Relaxed point defects in Ag2CdGeTe3Se (Cm)

Each is one defect in a periodic cell, named by the atoms that it adds and removes. Nearby atoms may have rearranged, and its site needn't be the most stable one. Unless it was free, the lattice is the bulk crystal's, which may come from another functional.

One interstitial N atom (Ag12Cd6Ge6NSe6Te18, charge -3), loosely relaxed in r2SCAN+rVV10:
49
Lattice="-4.2892 -8.8463 6.2321 4.2892 -8.8463 -6.2321 8.7866 -4.4231 6.2556" pbc="T T T"
Se 4.19 -8.765 -4.656
Ge 2.237 -8.831 -3.21
Cd 2.215 -4.582 -3.215
Te 1.947 -10.97 -1.725
Te 6.463 -11.123 -1.607
Te 2.497 -6.854 -1.512
Ag 4.134 -11.349 -0.187
Ag 8.744 -11.052 -0.022
Ag 4.317 -15.414 0.144
Ag 0.114 -2.083 0.181
Ag 4.597 -6.705 0.418
Te 0.214 -13.18 1.276
Te 4.591 -17.777 1.463
Se 8.836 -8.957 1.517
N 6.644 -6.582 1.468
Te 0.158 -4.497 1.466
Se 4.34 -13.253 1.584
Te 8.847 -13.281 1.581
Te 4.483 -9.213 1.59
Se 0.062 -8.769 1.603
Se 4.072 -4.415 1.604
Ge 6.738 -8.074 2.548
Ge 2.312 -13.277 2.868
Cd 6.589 -4.803 2.856
Cd 2.213 -17.594 3.015
Ge -1.902 -8.801 2.987
Ge 6.735 -17.755 3.073
Ge 2.214 -4.381 3.068
Cd 2.229 -8.838 3.198
Cd 6.51 -13.191 3.362
Te 6.512 -20.038 4.399
Te 6.827 -10.676 4.4
Te 2.247 -15.231 4.536
Te -2.19 -10.948 4.469
Te 2.147 -11.312 4.621
Te -2.108 -6.794 4.658
Te 2.245 -6.434 4.708
Te 6.243 -15.641 4.75
Te 6.641 -6.825 4.899
Ag 4.565 -10.893 5.795
Ag 8.874 -11.197 6.065
Ag 8.586 -19.976 6.153
Ag 8.492 -15.18 6.19
Ag -0.116 -11.221 6.232
Ag 4.37 -6.789 6.452
Ag 4.27 -15.353 6.619
Te 4.865 -12.945 7.685
Se 4.316 -9.042 7.69
Cd 6.508 -8.938 9.177

One interstitial N atom (Ag12Cd6Ge6NSe6Te18, charge -1), loosely relaxed in r2SCAN+rVV10:
49
Lattice="-4.2892 -8.8463 6.2321 4.2892 -8.8463 -6.2321 8.7866 -4.4231 6.2556" pbc="T T T"
Se 4.326 -8.579 -4.471
Ge 2.303 -8.79 -3.184
Te 2.135 -10.914 -1.681
Te 2.054 -6.711 -1.651
Te 6.508 -11.305 -1.64
Ag 8.803 -11.118 -0.193
Ag 4.268 -11.269 -0.015
Ag 4.223 -6.557 -0.014
Ag 4.234 -15.392 0.094
Ag 0.083 -1.868 0.345
Se 8.746 -9 1.311
Te 4.64 -8.901 1.335
Te 4.649 -17.755 1.425
Te 0.268 -13.235 1.388
Te 0.339 -4.369 1.39
Te 8.974 -13.257 1.518
Se 4.325 -4.463 1.547
Se 4.32 -13.289 1.623
Se -0.01 -8.808 1.553
Ge 6.872 -8.676 2.782
Cd 2.32 -8.903 2.948
Ge 6.729 -17.757 3.047
Ge 2.346 -13.303 3.003
Ge -1.96 -8.843 2.981
Ge 2.4 -4.515 3.004
Cd 2.368 -17.73 3.124
Cd 6.622 -13.115 3.115
N 7.216 -7.001 3.366
Te 6.632 -19.992 4.338
Te 6.567 -15.615 4.536
Te -2.3 -10.917 4.533
Te 6.556 -10.657 4.523
Te 2.214 -15.322 4.643
Te 2.141 -11.233 4.571
Te -2.144 -6.769 4.557
Te 2.122 -6.581 4.572
Te 6.563 -6.329 5.194
Ag 8.637 -19.959 6.169
Ag 8.696 -15.306 6.226
Ag -0.132 -11.225 6.177
Ag 4.328 -10.837 6.152
Ag 4.411 -15.594 6.264
Ag 8.616 -11.139 6.261
Ag 4.135 -6.78 6.342
Te 4.858 -13.19 7.52
Se 4.369 -8.858 7.84
Cd 2.444 -13.682 8.944
Cd 6.606 -17.677 9.153
Cd 6.722 -8.843 9.189

One interstitial N atom (Ag12Cd6Ge6NSe6Te18, charge +1), loosely relaxed in r2SCAN+rVV10:
49
Lattice="-4.2892 -8.8463 6.2321 4.2892 -8.8463 -6.2321 8.7866 -4.4231 6.2556" pbc="T T T"
N 3.635 -8.482 -4.312
Se 4.705 -9.92 -4.166
Cd 2.221 -13.226 -3.023
Te 6.46 -11.137 -1.742
Te 2.132 -10.743 -1.661
Te 2.061 -6.605 -1.688
Ag 4.141 -15.312 -0.096
Ag 4.253 -6.545 -0.059
Ag 4.296 -11.17 0.031
Ag 8.57 -10.82 -0.011
Te 0.311 -13.301 1.305
Te 8.809 -13.201 1.349
Te 4.624 -8.818 1.425
Se 4.281 -13.286 1.536
Te 0.23 -4.586 1.504
Se -0.065 -8.783 1.622
Se 8.647 -8.769 1.568
Se 4.334 -4.48 1.572
Cd 2.764 -17.579 2.879
Cd 6.522 -13.263 3.026
Ge 2.347 -13.245 2.956
Ge 10.851 -13.082 2.989
Ge -2.034 -8.775 3.021
Cd 2.262 -8.82 3.03
Ge 6.713 -8.826 3.005
Ge 2.401 -4.447 2.993
Ge 6.904 -17.66 3.061
Te 2.164 -15.358 4.479
Te 6.554 -19.741 4.635
Te 6.596 -15.605 4.627
Te 2.188 -11.212 4.565
Te -1.993 -10.877 4.552
Te 6.465 -10.888 4.578
Te 6.553 -6.757 4.598
Te 2.181 -6.444 4.636
Te -2.409 -6.809 4.707
Ag 8.846 -6.905 6.03
Ag 4.301 -15.565 6.176
Ag 8.626 -11.27 6.159
Ag 8.748 -15.294 6.308
Ag 4.288 -10.882 6.303
Ag 4.357 -6.786 6.267
Ag 0.056 -11.202 6.361
Ag 8.453 -20.31 6.582
Te 0.703 -8.788 7.507
Te 4.705 -13.252 7.639
Se 4.544 -8.818 7.874
Cd 6.726 -17.584 9.133
Cd 2.358 -13.236 9.248

One interstitial N atom (Ag12Cd6Ge6NSe6Te18, charge -2, atomic moments summing to 0.7 μB), loosely relaxed in r2SCAN+rVV10:
49
Lattice="-4.2892 -8.8463 6.2321 4.2892 -8.8463 -6.2321 8.7866 -4.4231 6.2556" pbc="T T T"
Se 4.195 -8.771 -4.652
Ge 2.276 -8.82 -3.18
Te 1.99 -10.943 -1.683
Te 6.489 -11.135 -1.633
Te 2.443 -6.827 -1.495
Ag 4.193 -11.33 -0.172
Ag 8.734 -11.032 -0.028
Ag 4.321 -15.368 0.093
Ag 0.042 -2.099 0.185
Ag 4.634 -6.761 0.311
Te 0.216 -13.19 1.289
Te 4.604 -17.754 1.416
N 6.614 -6.658 1.408
Te 0.165 -4.505 1.474
Se 4.346 -13.246 1.584
Te 8.903 -13.25 1.595
Te 4.487 -9.176 1.587
Se 8.838 -8.986 1.594
Se 0.009 -8.769 1.604
Se 4.091 -4.463 1.583
Ge 6.736 -8.13 2.584
Cd 6.588 -4.794 2.776
Ge 2.319 -13.26 2.866
Cd 2.224 -17.626 2.98
Ge -1.939 -8.818 3.007
Ge 6.659 -17.736 3.066
Cd -2.035 -13.367 3.058
Ge 2.238 -4.395 3.056
Cd 2.19 -8.826 3.166
Cd 6.541 -13.139 3.309
Te 6.52 -19.969 4.4
Te 2.267 -15.252 4.492
Te -2.186 -10.926 4.54
Te 6.736 -10.654 4.465
Te 2.154 -11.289 4.6
Te 6.323 -15.647 4.684
Te -2.127 -6.799 4.658
Te 2.255 -6.44 4.692
Te 6.613 -6.751 4.848
Ag 4.502 -10.875 5.942
Ag 8.816 -11.195 6.082
Ag 8.594 -19.987 6.166
Ag 8.531 -15.206 6.213
Ag -0.074 -11.258 6.249
Ag 4.254 -15.509 6.549
Ag 4.373 -6.767 6.455
Te 4.85 -13.063 7.64
Se 4.281 -8.968 7.807
Cd 6.55 -8.913 9.234

One interstitial N atom (Ag12Cd6Ge6NSe6Te18, atomic moments summing to 0.7 μB), loosely relaxed in r2SCAN+rVV10:
49
Lattice="-4.2892 -8.8463 6.2321 4.2892 -8.8463 -6.2321 8.7866 -4.4231 6.2556" pbc="T T T"
Se 4.272 -8.666 -4.563
Ge 2.291 -8.816 -3.188
Te 6.501 -11.279 -1.657
Te 2.101 -10.925 -1.681
Te 2.071 -6.734 -1.661
Ag 8.762 -10.982 -0.174
Ag 4.252 -11.329 -0.061
Ag 4.434 -15.372 -0.028
Ag 4.229 -6.543 -0.031
Ag 0.299 -2.003 0.346
Te 4.634 -8.929 1.252
Te 4.639 -17.707 1.427
Te 0.279 -13.273 1.362
Se 8.691 -8.919 1.41
Te 0.325 -4.489 1.446
Se 4.31 -4.445 1.505
Se 4.324 -13.315 1.6
Te 8.938 -13.133 1.551
Se -0.018 -8.815 1.557
Ge 6.736 -8.709 2.803
Cd 2.336 -8.907 2.912
Ge 6.704 -17.736 3.05
Ge 2.349 -13.311 2.98
Ge -1.961 -8.833 2.977
Ge 2.432 -4.487 3.005
Cd 2.315 -17.713 3.067
Cd 6.56 -13.145 3.144
N 6.779 -6.952 3.367
Te 6.62 -19.943 4.389
Te 2.142 -11.229 4.534
Te -2.21 -10.949 4.492
Te 6.563 -15.626 4.575
Te 2.195 -15.332 4.612
Te 6.512 -10.662 4.557
Te -2.063 -6.793 4.591
Te 2.372 -6.581 4.557
Te 6.669 -6.31 5.249
Ag 8.699 -19.993 6.134
Ag 4.372 -15.59 6.243
Ag -0.079 -11.171 6.212
Ag 8.617 -11.194 6.206
Ag 4.283 -10.859 6.18
Ag 8.692 -15.328 6.267
Ag 4.254 -6.674 6.523
Te 4.832 -13.203 7.543
Se 4.351 -8.871 7.849
Cd 2.404 -13.558 8.959
Cd 6.641 -17.725 9.133
Cd 6.687 -8.869 9.228
